Relaxed point defects in AlGaTe2 (R3m)

Each is one defect in a periodic cell, named by the atoms that it adds and removes. Nearby atoms may have rearranged, and its site needn't be the most stable one. Unless it was free, the lattice is the bulk crystal's, which may come from another functional.

Ga in place of one Te atom (Al12Ga13Te23, charge -3), loosely relaxed in r2SCAN+rVV10:
48
Lattice="-8.1486 2.3523 -8.561 -2.0372 -8.2331 -8.561 -10.1858 1.1762 8.561" pbc="T T T"
Ga -10.096 -5.829 -14.828
Te -12.188 -4.704 -13.448
Te -8.156 -4.693 -13.304
Te -10.21 -3.521 -9.755
Te -6.138 -3.537 -9.804
Te -8.137 0.057 -9.783
Te -4.02 -7.069 -9.745
Te -14.319 -3.543 -9.712
Al -16.83 -4.414 -8.744
Al -10.153 -1.115 -8.588
Al -12.272 -4.681 -8.51
Al -8.156 -4.696 -8.527
Ga -16.384 -4.643 -6.253
Ga -4.071 -4.683 -6.115
Ga -14.246 -1.156 -6.101
Ga -6.113 -1.176 -6.119
Ga -10.179 -1.13 -6.116
Ga -12.222 -4.695 -6.034
Ga -8.149 -4.697 -6.041
Te -14.303 -3.519 -4.853
Te -16.32 -0.014 -4.854
Te -8.132 0.044 -4.866
Te -4.079 0.04 -4.885
Te -8.123 -7.051 -4.762
Te -10.178 -3.469 -4.796
Te -6.102 -3.515 -4.799
Te -2.023 -3.534 -4.843
Te -12.213 0.018 -4.803
Ga -10.17 -5.863 -2.013
Te -4.088 -2.336 -1.261
Te -12.191 -2.373 -1.204
Te -14.261 1.226 -1.173
Te -10.193 1.197 -1.196
Te -6.139 1.18 -1.202
Te -8.222 -2.36 -1.131
Al -11.678 -6.749 -0.203
Al -10.214 -4.118 -0.172
Al -14.244 -3.528 -0.035
Al -6.134 -3.521 -0.015
Al -16.306 0.02 -0.038
Al -12.26 -0.027 -0.002
Al -4.035 0.022 -0.013
Al -8.169 -0.012 0.059
Ga -10.201 -3.604 2.323
Ga -12.212 0.002 2.465
Ga -8.155 0.027 2.538
Ga -4.067 0.006 2.457
Te -10.207 1.19 3.817

Ga in place of one Te atom (Al12Ga13Te23, charge -2, atomic moments summing to 0.4 μB), loosely relaxed in r2SCAN+rVV10:
48
Lattice="-8.1486 2.3523 -8.561 -2.0372 -8.2331 -8.561 -10.1858 1.1762 8.561" pbc="T T T"
Al -10.184 -5.876 -16.947
Ga -9.984 -5.771 -14.442
Te -12.274 -4.689 -13.429
Ga -8.119 -4.685 -13.297
Te -10.191 -3.528 -9.942
Te -6.102 -3.518 -9.923
Te -4.042 -7.069 -9.823
Te -14.312 -3.538 -9.831
Te -8.147 0.051 -9.827
Al -12.227 -4.699 -8.655
Al -8.146 -4.701 -8.686
Al -10.179 -1.186 -8.643
Al -16.305 -4.712 -8.4
Ga -12.211 -4.707 -6.179
Ga -8.132 -4.695 -6.201
Ga -10.161 -1.189 -6.166
Ga -4.057 -4.702 -6.129
Ga -14.273 -1.194 -6.111
Ga -6.103 -1.165 -6.124
Ga -16.47 -4.607 -5.899
Ga -18.336 -1.367 -5.89
Te -8.164 -7.029 -4.918
Te -10.165 -3.551 -4.913
Te -14.188 -3.546 -4.865
Te -6.128 -3.537 -4.895
Te -8.166 -0.054 -4.863
Te -12.206 0.009 -4.913
Te -16.259 0.059 -4.859
Te -2.07 -3.491 -4.844
Te -4.06 -0.036 -4.849
Te -6.116 1.176 -1.38
Te -12.199 -2.369 -1.283
Te -8.184 -2.393 -1.275
Te -4.095 -2.361 -1.304
Te -14.277 1.211 -1.274
Te -10.199 1.166 -1.33
Te -10.192 -5.871 -1.16
Al -14.26 -3.52 -0.053
Al -12.245 -0.009 -0.06
Al -8.143 -0.016 -0.094
Al -4.085 0.01 -0.078
Al -6.128 -3.539 -0.028
Al -16.303 -0.005 -0.05
Al -10.197 -3.515 0.167
Ga -12.256 -0.02 2.41
Ga -8.139 -0.009 2.381
Ga -4.075 0.028 2.398
Te -10.187 1.167 3.634

Al in place of one Ga atom (Al13Ga11Te24, charge -2), loosely relaxed in r2SCAN+rVV10:
48
Lattice="-8.1486 2.3523 -8.561 -2.0372 -8.2331 -8.561 -10.1858 1.1762 8.561" pbc="T T T"
Te -8.247 -4.772 -13.499
Te -12.267 -4.744 -13.403
Te -4.044 -7.024 -9.953
Te -8.112 0.024 -9.924
Te -14.214 -3.519 -9.817
Te -6.113 -3.528 -9.849
Te -10.147 -3.397 -9.723
Al -12.142 -4.665 -8.579
Al -8.162 -4.718 -8.597
Al -16.242 -4.697 -8.546
Al -10.185 -0.75 -8.42
Al -9.414 1.651 -6.66
Ga -6.176 -1.165 -6.161
Ga -4.095 -4.774 -6.149
Ga -16.369 -4.669 -6.077
Ga -12.258 -4.741 -6.104
Ga -8.172 -4.714 -6.115
Ga -14.263 -1.175 -6.09
Ga -10.269 -1.297 -6.025
Te -2.072 -3.566 -4.875
Te -6.112 -3.524 -4.881
Te -8.217 -0.015 -4.882
Te -4.127 -0.017 -4.873
Te -10.223 -3.641 -4.778
Te -14.271 -3.531 -4.839
Te -16.312 -0.014 -4.836
Te -12.272 -0.017 -4.756
Te -8.281 -7.009 -4.747
Te -10.085 -5.83 -1.267
Te -12.201 -2.355 -1.266
Te -4.109 -2.363 -1.349
Te -8.122 -2.307 -1.255
Te -14.239 1.193 -1.28
Te -10.139 1.198 -1.256
Te -5.974 1.143 -1.158
Al -14.267 -3.564 -0.067
Al -16.319 0.01 -0.075
Al -12.135 -6.985 -0.031
Al -10.141 -3.496 0.015
Al -6.088 -3.511 -0.01
Al -12.201 0.007 -0.038
Al -8.062 0.054 -0.007
Al -3.655 -0.224 0.167
Ga -12.294 -0.041 2.431
Ga -10.187 -3.625 2.483
Ga -8.192 -0.008 2.468
Ga -4.228 0.019 2.549
Te -10.268 1.131 3.707

Al in place of one Ga atom (Al13Ga11Te24, charge -4), loosely relaxed in r2SCAN+rVV10:
48
Lattice="-8.1486 2.3523 -8.561 -2.0372 -8.2331 -8.561 -10.1858 1.1762 8.561" pbc="T T T"
Al -10.148 -5.826 -14.585
Te -12.223 -4.682 -13.349
Te -8.085 -4.694 -13.321
Te -4.316 -7.204 -9.777
Te -10.156 -3.522 -9.788
Te -8.128 0.082 -9.761
Te -5.992 -3.58 -9.699
Te -14.243 -3.419 -9.714
Al -16.269 -4.652 -8.653
Al -12.269 -4.73 -8.657
Al -8.083 -4.707 -8.62
Al -10.145 -1.125 -8.645
Ga -16.309 -4.691 -6.168
Ga -12.205 -4.707 -6.187
Ga -6.095 -1.169 -6.19
Ga -10.203 -1.149 -6.158
Ga -8.123 -4.749 -6.135
Ga -4.006 -4.681 -6.128
Ga -14.212 -1.139 -6.123
Te -14.242 -3.539 -4.895
Te -10.167 -3.522 -4.896
Te -6.107 -3.504 -4.878
Te -8.129 -0.015 -4.869
Te -4.054 0.003 -4.898
Te -2.005 -3.502 -4.759
Te -16.28 0.012 -4.811
Te -12.176 -0.002 -4.765
Te -8.118 -7.034 -4.747
Te -10.138 -5.944 -1.434
Te -4.005 -2.429 -1.443
Te -12.246 -2.269 -1.444
Te -6.133 1.277 -1.445
Te -8.371 -2.484 -1.21
Te -14.228 1.183 -1.235
Te -10.07 1.126 -1.147
Al -16.337 -0.02 -0.101
Al -12.155 -0.013 -0.073
Al -13.762 -3.889 0.043
Al -7.632 -0.339 0.038
Al -12.289 -6.447 0.088
Al -6.159 -2.773 0.093
Al -4.765 -0.389 0.128
Al -10.985 -3.987 0.179
Ga -12.196 -0.043 2.412
Ga -8.07 0.016 2.433
Ga -10.165 -3.513 2.454
Ga -4.07 -0.007 2.467
Te -10.176 1.187 3.679

Al in place of one Te atom (Al13Ga12Te23, charge +1), relaxed in r2SCAN+rVV10:
48
Lattice="-8.1486 2.3523 -8.561 -2.0372 -8.2331 -8.561 -10.1858 1.1762 8.561" pbc="T T T"
Ga -10.398 -5.878 -14.691
Te -12.262 -4.678 -13.301
Te -4.163 -7.037 -9.966
Te -8.175 -0.106 -9.962
Te -14.209 -3.504 -9.929
Te -10.193 -3.567 -9.81
Te -6.127 -3.55 -9.816
Al -15.999 -4.903 -8.579
Al -4.118 -4.772 -8.564
Al -12.242 -4.709 -8.562
Al -14.227 -1.216 -8.557
Al -10.174 -1.207 -8.576
Al -8.548 2.109 -8.568
Al -8.159 -4.723 -8.542
Al -18.346 -3.591 -6.447
Ga -16.037 -4.67 -6.119
Ga -8.124 -4.67 -6.067
Ga -4.101 -4.728 -6.082
Ga -12.189 -4.646 -6.073
Ga -14.187 -1.168 -6.081
Ga -10.121 -1.131 -6.089
Ga -6.113 -1.089 -6.125
Te -8.153 -7.015 -4.771
Te -10.147 -3.493 -4.805
Te -2.063 -3.536 -4.8
Te -6.084 -3.44 -4.843
Te -16.238 0.018 -4.797
Te -12.174 0.04 -4.83
Te -8.121 0.057 -4.789
Te -4.127 0.096 -4.767
Te -14.182 -3.475 -4.739
Te -14.236 1.069 -1.374
Te -6.158 1.17 -1.257
Te -12.21 -2.414 -1.171
Te -8.176 -2.398 -1.166
Te -4.074 -2.351 -1.249
Te -10.211 1.144 -1.215
Te -10.221 -6.086 -0.81
Al -10.192 -3.594 0.035
Al -16.309 0.008 -0.049
Al -12.248 -0.021 0.034
Al -8.162 -0.001 0.035
Al -4.09 0.022 -0.014
Ga -12.263 0.119 2.526
Ga -8.138 0.08 2.507
Ga -4.073 0.054 2.483
Ga -10.155 -3.304 2.553
Te -10.183 1.224 3.776

Al in place of one Te atom (Al13Ga12Te23, charge -1), relaxed in r2SCAN+rVV10:
48
Lattice="-8.1486 2.3523 -8.561 -2.0372 -8.2331 -8.561 -10.1858 1.1762 8.561" pbc="T T T"
Ga -10.166 -5.891 -14.458
Te -12.306 -4.719 -13.386
Te -10.181 -3.552 -9.919
Te -6.093 -3.53 -9.877
Te -4.047 -7.083 -9.816
Te -14.299 -3.531 -9.825
Te -8.154 0.025 -9.817
Al -12.231 -4.708 -8.632
Al -8.141 -4.709 -8.637
Al -14.284 -1.192 -8.553
Al -10.189 -1.207 -8.628
Al -16.26 -4.739 -8.414
Al -8.185 2.319 -8.395
Ga -12.207 -4.72 -6.153
Ga -8.128 -4.713 -6.157
Ga -4.056 -4.722 -6.091
Ga -14.286 -1.208 -6.073
Ga -10.186 -1.242 -6.148
Ga -6.104 -1.17 -6.102
Ga -16.319 -4.694 -5.917
Al -18.333 -3.539 -5.185
Te -8.167 -7.037 -4.865
Te -10.167 -3.583 -4.871
Te -6.119 -3.538 -4.867
Te -12.211 -0.011 -4.891
Te -14.177 -3.556 -4.812
Te -2.075 -3.496 -4.787
Te -8.195 -0.096 -4.833
Te -4.062 -0.051 -4.8
Te -16.26 0.078 -4.819
Te -6.117 1.183 -1.359
Te -12.201 -2.378 -1.251
Te -4.105 -2.373 -1.279
Te -14.27 1.199 -1.273
Te -10.206 1.16 -1.301
Te -8.187 -2.39 -1.239
Te -10.193 -5.888 -1.081
Al -8.146 -0.006 -0.069
Al -4.087 0 -0.06
Al -14.25 -3.545 -0.019
Al -16.297 0.002 -0.032
Al -12.248 -0.016 -0.029
Al -10.2 -3.504 0.181
Ga -12.264 -0.03 2.446
Ga -8.137 0.016 2.408
Ga -4.108 0.007 2.421
Ga -10.189 -3.566 2.682
Te -10.199 1.16 3.664

Al in place of one Te atom (Al13Ga12Te23, charge -3), loosely relaxed in r2SCAN+rVV10:
48
Lattice="-8.1486 2.3523 -8.561 -2.0372 -8.2331 -8.561 -10.1858 1.1762 8.561" pbc="T T T"
Ga -10.093 -5.85 -14.835
Te -12.183 -4.729 -13.448
Te -8.154 -4.721 -13.308
Te -6.145 -3.563 -9.794
Te -8.134 0.034 -9.778
Te -4.028 -7.094 -9.743
Te -14.315 -3.571 -9.695
Te -10.208 -3.546 -9.739
Al -16.841 -4.439 -8.759
Al -10.157 -1.131 -8.583
Al -12.267 -4.71 -8.495
Al -8.158 -4.723 -8.509
Ga -16.39 -4.673 -6.264
Ga -4.073 -4.707 -6.114
Ga -14.244 -1.177 -6.098
Ga -6.112 -1.202 -6.111
Ga -10.181 -1.148 -6.111
Ga -12.219 -4.723 -6.018
Ga -8.152 -4.724 -6.023
Te -14.31 -3.544 -4.856
Te -16.321 -0.04 -4.852
Te -8.13 0.026 -4.865
Te -4.077 0.015 -4.884
Te -2.022 -3.563 -4.843
Te -10.179 -3.494 -4.772
Te -6.1 -3.543 -4.79
Te -12.213 -0.006 -4.796
Te -8.12 -7.078 -4.742
Al -10.173 -5.875 -2.077
Te -4.09 -2.361 -1.271
Te -12.192 -2.399 -1.203
Te -14.26 1.194 -1.168
Te -10.189 1.169 -1.184
Te -6.137 1.159 -1.191
Te -8.222 -2.379 -1.117
Al -11.677 -6.77 -0.216
Al -10.211 -4.145 -0.177
Al -14.247 -3.553 -0.033
Al -6.129 -3.542 -0.012
Al -12.26 -0.057 0.002
Al -16.307 -0.007 -0.03
Al -4.035 -0.011 -0.007
Al -8.164 -0.032 0.074
Ga -10.199 -3.635 2.321
Ga -12.212 -0.026 2.468
Ga -4.061 -0.024 2.463
Ga -8.153 0.008 2.554
Te -10.209 1.163 3.839

Al in place of one Te atom (Al13Ga12Te23, charge -2, atomic moments summing to 0.3 μB), loosely relaxed in r2SCAN+rVV10:
48
Lattice="-8.1486 2.3523 -8.561 -2.0372 -8.2331 -8.561 -10.1858 1.1762 8.561" pbc="T T T"
Al -10.174 -5.881 -16.923
Ga -9.959 -5.763 -14.418
Te -12.284 -4.707 -13.426
Al -8.115 -4.698 -13.152
Te -10.198 -3.538 -9.939
Te -6.104 -3.53 -9.916
Te -4.038 -7.086 -9.797
Te -14.317 -3.556 -9.807
Te -8.15 0.048 -9.809
Al -8.151 -4.714 -8.679
Al -12.226 -4.717 -8.643
Al -10.187 -1.196 -8.635
Al -16.322 -4.714 -8.378
Ga -12.207 -4.721 -6.167
Ga -8.134 -4.709 -6.191
Ga -10.171 -1.206 -6.157
Ga -4.071 -4.711 -6.109
Ga -14.274 -1.202 -6.096
Ga -6.11 -1.183 -6.108
Ga -16.495 -4.612 -5.877
Ga -18.347 -1.406 -5.866
Te -8.164 -7.04 -4.903
Te -14.186 -3.558 -4.86
Te -10.166 -3.566 -4.9
Te -6.14 -3.55 -4.873
Te -8.175 -0.064 -4.862
Te -16.267 0.05 -4.854
Te -12.208 -0.007 -4.891
Te -2.078 -3.498 -4.837
Te -4.062 -0.054 -4.844
Te -6.118 1.16 -1.371
Te -12.199 -2.385 -1.259
Te -8.197 -2.405 -1.251
Te -4.104 -2.375 -1.298
Te -10.205 1.153 -1.328
Te -10.198 -5.885 -1.164
Te -14.28 1.208 -1.249
Al -8.151 -0.022 -0.081
Al -4.089 -0.009 -0.065
Al -6.133 -3.55 -0.012
Al -14.266 -3.532 -0.034
Al -16.308 -0.018 -0.034
Al -12.244 -0.02 -0.047
Al -10.204 -3.545 0.189
Ga -12.255 -0.028 2.422
Ga -8.14 -0.015 2.394
Ga -4.084 0.005 2.41
Te -10.188 1.157 3.651

Te in place of one Ga atom (Al12Ga11Te25, charge -1), loosely relaxed in r2SCAN+rVV10:
48
Lattice="-8.1486 2.3523 -8.561 -2.0372 -8.2331 -8.561 -10.1858 1.1762 8.561" pbc="T T T"
Te -8.13 -4.696 -13.215
Te -12.537 -4.479 -12.887
Te -8.086 -0.315 -10.209
Te -4.083 -7.051 -9.962
Te -10.177 -3.556 -9.844
Te -6.001 -3.638 -9.775
Te -14.271 -3.484 -9.697
Al -12.192 -4.709 -8.563
Al -8.134 -4.707 -8.569
Al -10.093 -1.153 -8.612
Al -16.291 -4.712 -8.468
Al -14.238 -1.123 -8.506
Al -4.015 -4.833 -8.436
Te -8.956 2.071 -6.895
Ga -6.084 -1.099 -6.243
Ga -12.211 -4.673 -6.091
Ga -8.16 -4.669 -6.089
Ga -10.144 -1.194 -6.13
Ga -14.218 -1.128 -6.052
Ga -16.397 -4.623 -5.994
Ga -4.132 -4.824 -5.944
Te -8.104 0.175 -5.031
Te -2.05 -3.53 -4.863
Te -6.157 -3.378 -4.877
Te -4.097 0.005 -4.856
Te -8.237 -6.999 -4.794
Te -14.231 -3.505 -4.837
Te -10.181 -3.501 -4.806
Te -16.258 0.024 -4.818
Te -12.145 0.04 -4.845
Te -10.043 -5.859 -1.366
Te -14.177 1.21 -1.29
Te -10.15 1.167 -1.265
Te -8.149 -2.34 -1.223
Te -4.03 -2.299 -1.18
Te -6.054 1.145 -1.184
Te -12.205 -2.406 -1.149
Al -16.231 -0.038 -0.151
Al -12.183 -0.002 0.002
Al -8.129 0.01 0.034
Al -10.149 -3.58 0.086
Al -3.94 0.027 0.14
Ga -12.242 0.003 2.466
Ga -8.171 0.024 2.497
Ga -10.153 -3.658 2.573
Ga -4.011 0.166 2.63
Te -10.223 1.198 3.733
Al -10.075 0.93 7.868

Te in place of one Ga atom (Al12Ga11Te25, charge -3), loosely relaxed in r2SCAN+rVV10:
48
Lattice="-8.1486 2.3523 -8.561 -2.0372 -8.2331 -8.561 -10.1858 1.1762 8.561" pbc="T T T"
Te -10.161 -4.792 -15.789
Te -12.439 -4.592 -12.925
Te -7.892 -4.58 -12.897
Te -4.305 -6.993 -10.326
Te -8.152 -0.126 -10.015
Te -10.184 -3.522 -9.824
Te -14.298 -3.508 -9.692
Te -5.962 -3.574 -9.619
Al -12.209 -4.729 -8.582
Al -8.098 -4.656 -8.56
Al -10.18 -1.147 -8.578
Al -16.441 -4.639 -8.536
Al -6.137 -1.199 -8.548
Al -3.808 -5.216 -8.316
Ga -12.187 -4.653 -6.124
Ga -8.16 -4.621 -6.087
Ga -14.235 -1.076 -6.101
Ga -10.058 -1.052 -6.099
Ga -6.299 -1.051 -6.099
Ga -16.505 -4.559 -6.026
Ga -4.254 -4.826 -5.9
Ga -18.167 -1.299 -5.893
Te -14.247 -3.488 -4.953
Te -8.095 -7.032 -4.945
Te -2.052 -3.565 -4.869
Te -10.203 -3.441 -4.851
Te -4.151 0.037 -4.935
Te -12.171 0.052 -4.877
Te -8.175 0.242 -4.896
Te -6.2 -3.384 -4.783
Te -16.196 0.103 -4.733
Te -9.929 -5.831 -1.772
Te -10.202 1.135 -1.251
Te -4.098 -2.327 -1.233
Te -14.239 1.181 -1.158
Te -12.23 -2.484 -1.054
Te -8.281 -2.406 -1.15
Te -6.113 1.153 -1.143
Al -12.214 -6.925 -0.988
Al -6.187 -3.452 0.008
Al -8.183 -0.069 0.023
Al -3.931 0.061 -0.013
Al -12.209 -0.062 0.05
Al -10.433 -4.028 0.225
Ga -12.264 -0.021 2.501
Ga -8.136 0.034 2.478
Ga -3.829 0.123 2.507
Te -10.205 1.21 3.704

Te in place of one Ga atom (Al12Ga11Te25, charge -5), loosely relaxed in r2SCAN+rVV10:
48
Lattice="-8.1486 2.3523 -8.561 -2.0372 -8.2331 -8.561 -10.1858 1.1762 8.561" pbc="T T T"
Te -7.955 -4.615 -12.964
Te -12.436 -4.521 -12.852
Te -8.083 -0.121 -9.924
Te -10.161 -3.559 -9.784
Te -6.056 -3.49 -9.752
Te -14.31 -3.579 -9.707
Al -12.211 -4.774 -8.628
Al -8.057 -4.696 -8.559
Al -10.248 -1.123 -8.647
Al -5.47 -7.248 -8.46
Al -16.405 -4.666 -8.507
Al -6.166 -1.234 -8.483
Al -4.358 -4.98 -8.109
Te -2.301 -7.158 -7.218
Ga -12.172 -4.667 -6.176
Ga -14.195 -1.115 -6.196
Ga -10.073 -1.066 -6.167
Ga -8.031 -4.651 -6.073
Ga -16.488 -4.569 -6.024
Ga -6.336 -1.139 -6.046
Ga -4.163 -4.618 -5.689
Te -14.219 -3.5 -4.965
Te -4.186 0.015 -4.982
Te -8.052 -7.064 -4.938
Te -10.17 -3.475 -4.926
Te -12.166 0.037 -4.909
Te -16.191 0.081 -4.873
Te -8.207 0.236 -4.93
Te -1.952 -3.465 -4.638
Te -6.264 -3.351 -4.571
Te -14.347 -6.279 -2.218
Te -9.928 -5.842 -1.665
Te -4.116 -2.395 -1.295
Te -10.204 1.056 -1.236
Te -5.934 1.177 -1.154
Te -8.309 -2.428 -1.082
Te -14.25 1.139 -1.077
Al -12.245 -6.924 -0.977
Te -12.468 -2.612 -0.985
Al -6.12 -3.479 -0.089
Al -8.033 -0.058 -0.079
Al -12.22 -0.182 0.073
Al -10.744 -4.163 0.316
Ga -8.05 0.053 2.364
Ga -12.231 -0.041 2.532
Ga -3.732 0.14 2.455
Ga -10.11 -3.64 2.666
Te -10.108 1.199 3.625

Te in place of one Ga atom (Al12Ga11Te25, charge -2, atomic moments summing to 0.6 μB), loosely relaxed in r2SCAN+rVV10:
48
Lattice="-8.1486 2.3523 -8.561 -2.0372 -8.2331 -8.561 -10.1858 1.1762 8.561" pbc="T T T"
Te -8.135 -4.695 -13.212
Te -12.497 -4.51 -12.859
Te -4.169 -6.972 -10.209
Te -8.094 -0.265 -10.232
Te -10.167 -3.515 -9.796
Te -6.026 -3.566 -9.712
Te -14.291 -3.487 -9.702
Al -12.198 -4.695 -8.574
Al -8.14 -4.717 -8.554
Al -10.027 -1.085 -8.552
Al -4.031 -4.903 -8.499
Al -16.338 -4.692 -8.472
Te -8.941 2.093 -6.965
Ga -12.205 -4.68 -6.108
Ga -8.161 -4.681 -6.077
Ga -14.217 -1.113 -6.077
Ga -10.047 -1.135 -6.068
Ga -6.203 -1.108 -6.14
Ga -4.106 -4.93 -6.002
Ga -16.418 -4.626 -5.998
Te -2.057 -3.565 -4.915
Te -14.232 -3.492 -4.881
Te -6.094 -3.465 -4.911
Te -4.114 -0.012 -4.884
Te -12.146 0.052 -4.879
Te -8.231 -7.018 -4.797
Te -10.197 -3.517 -4.816
Te -16.254 0.024 -4.824
Te -8.095 -0.037 -4.689
Te -10.069 -5.844 -1.396
Te -10.161 1.17 -1.254
Te -12.212 -2.406 -1.154
Te -8.142 -2.347 -1.237
Te -14.222 1.2 -1.229
Te -3.99 -2.289 -1.129
Te -6.015 1.141 -1.149
Al -16.32 0.026 -0.057
Al -6.084 -3.467 0.038
Al -12.196 -0.009 0.006
Al -8.106 0.01 0.008
Al -10.145 -3.589 0.065
Al -3.746 0.06 0.152
Ga -12.254 -0.012 2.461
Ga -8.152 0.009 2.472
Ga -10.133 -3.67 2.557
Ga -3.968 0.192 2.627
Te -10.215 1.18 3.7
Al -10.216 1.041 7.792

Te in place of one Ga atom (Al12Ga11Te25, charge -4, atomic moments summing to 0.4 μB), loosely relaxed in r2SCAN+rVV10:
48
Lattice="-8.1486 2.3523 -8.561 -2.0372 -8.2331 -8.561 -10.1858 1.1762 8.561" pbc="T T T"
Te -7.935 -4.617 -12.939
Te -12.418 -4.547 -12.881
Te -8.109 -0.152 -9.997
Te -10.191 -3.5 -9.794
Te -5.999 -3.574 -9.679
Te -14.279 -3.49 -9.687
Al -12.208 -4.74 -8.595
Al -8.098 -4.657 -8.555
Al -10.198 -1.103 -8.582
Al -16.399 -4.641 -8.526
Al -6.123 -1.228 -8.535
Al -4.181 -5.358 -8.3
Te -2.195 -7.217 -7.238
Ga -12.179 -4.659 -6.139
Ga -8.109 -4.637 -6.077
Ga -14.21 -1.074 -6.141
Ga -10.051 -1.061 -6.102
Ga -6.311 -1.089 -6.089
Ga -16.494 -4.576 -6.028
Ga -4.229 -4.761 -5.877
Ga -18.227 -1.316 -5.895
Te -14.239 -3.48 -4.976
Te -4.163 0.018 -4.959
Te -8.083 -7.041 -4.922
Te -10.19 -3.458 -4.869
Te -12.163 0.023 -4.857
Te -8.17 0.219 -4.877
Te -2.025 -3.535 -4.79
Te -16.212 0.085 -4.806
Te -6.212 -3.374 -4.711
Te -14.349 -5.913 -2.045
Te -9.914 -5.831 -1.715
Te -4.058 -2.176 -1.152
Te -10.2 1.114 -1.248
Te -6.049 1.198 -1.167
Te -8.29 -2.406 -1.116
Te -14.22 1.168 -1.128
Al -12.208 -6.949 -1.016
Te -12.385 -2.566 -0.98
Al -6.129 -3.396 -0.03
Al -8.113 -0.052 -0.032
Al -12.198 -0.129 0.057
Al -3.725 0.493 0.058
Al -10.63 -4.118 0.279
Ga -8.089 0.038 2.419
Ga -12.241 -0.03 2.51
Ga -3.786 0.129 2.546
Te -10.154 1.199 3.665

Te in place of one Al atom (Al11Ga12Te25, charge +1), loosely relaxed in r2SCAN+rVV10:
48
Lattice="-8.1486 2.3523 -8.561 -2.0372 -8.2331 -8.561 -10.1858 1.1762 8.561" pbc="T T T"
Ga -10.185 -5.989 -14.052
Te -12.319 -4.648 -13.362
Te -8.051 -4.627 -13.398
Te -14.294 -3.525 -9.854
Te -10.208 -3.544 -9.867
Te -6.195 -3.447 -9.923
Te -4.117 -7.023 -9.79
Te -8.175 0.132 -9.728
Al -16.266 -4.755 -8.567
Al -12.229 -4.702 -8.598
Al -8.155 -4.678 -8.609
Al -10.109 -1.169 -8.644
Ga -4.07 -4.627 -6.183
Ga -10.267 -1.263 -6.169
Ga -6.019 -1.22 -6.168
Ga -16.235 -4.749 -6.095
Ga -12.222 -4.731 -6.119
Ga -8.137 -4.704 -6.126
Ga -14.277 -1.186 -6.099
Te -2.03 -3.52 -4.88
Te -8.156 -7.041 -4.814
Te -10.186 -3.577 -4.823
Te -14.243 -3.544 -4.816
Te -6.1 -3.536 -4.834
Te -8.152 -0.191 -4.824
Te -16.283 0.031 -4.823
Te -12.224 -0.038 -4.815
Te -4.05 -0.007 -4.806
Te -4.065 -2.368 -1.277
Te -12.233 -2.326 -1.329
Te -8.063 -2.295 -1.338
Te -14.27 1.185 -1.322
Te -10.179 1.184 -1.295
Te -6.068 1.199 -1.308
Te -10.188 -5.854 -1.228
Al -14.355 -3.4 -0.108
Al -10.111 -3.397 -0.107
Al -12.236 0.021 -0.06
Al -16.381 0.075 -0.092
Al -6.097 -3.533 -0.021
Al -4.125 -0.056 0.012
Al -8.119 0.029 -0.045
Te -12.247 -5.843 0.704
Ga -10.155 -3.404 2.379
Ga -12.209 0.02 2.422
Ga -8.136 0.015 2.439
Ga -4.131 -0.059 2.488
Te -10.18 1.164 3.718

Te in place of one Al atom (Al11Ga12Te25, charge -1), loosely relaxed in r2SCAN+rVV10:
48
Lattice="-8.1486 2.3523 -8.561 -2.0372 -8.2331 -8.561 -10.1858 1.1762 8.561" pbc="T T T"
Ga -10.068 -6.107 -14.074
Te -12.231 -4.686 -13.353
Te -8.012 -4.691 -13.315
Te -4.484 -6.742 -10.389
Te -14.215 -3.516 -9.804
Te -10.172 -3.493 -9.825
Te -6.172 -3.357 -9.797
Te -8.135 0.163 -9.76
Al -12.189 -4.696 -8.581
Al -8.145 -4.687 -8.594
Al -16.351 -4.623 -8.632
Al -10.133 -1.131 -8.554
Al -6.137 -1.062 -8.499
Te -8.981 2.077 -7.885
Ga -4.004 -4.78 -6.27
Ga -16.23 -4.72 -6.147
Ga -12.163 -4.737 -6.11
Ga -8.139 -4.721 -6.115
Ga -10.114 -1.187 -6.071
Ga -14.226 -1.133 -6.146
Ga -6.091 -1.222 -6.039
Te -8.119 -7.075 -4.855
Te -6.017 -3.623 -4.898
Te -2.02 -3.567 -4.921
Te -14.191 -3.482 -4.905
Te -16.301 -0.009 -4.86
Te -4.045 -0.024 -4.854
Te -12.175 0.062 -4.906
Te -10.163 -3.556 -4.81
Te -8.102 -0.265 -4.527
Te -10.123 -5.89 -1.384
Te -12.201 -2.346 -1.301
Te -4.02 -2.317 -1.256
Te -10.207 1.189 -1.28
Te -6.201 1.196 -1.254
Te -8.135 -2.348 -1.234
Te -14.263 1.197 -1.225
Al -14.302 -3.587 -0.215
Al -3.939 0.137 -0.17
Al -10.172 -3.665 -0.116
Al -6.074 -3.497 -0.046
Al -12.224 -0.016 -0.038
Al -8.185 0.011 -0.009
Ga -4.046 0.041 2.324
Ga -10.164 -3.567 2.37
Ga -12.183 -0.007 2.431
Ga -8.155 0.008 2.46
Te -10.181 1.16 3.76
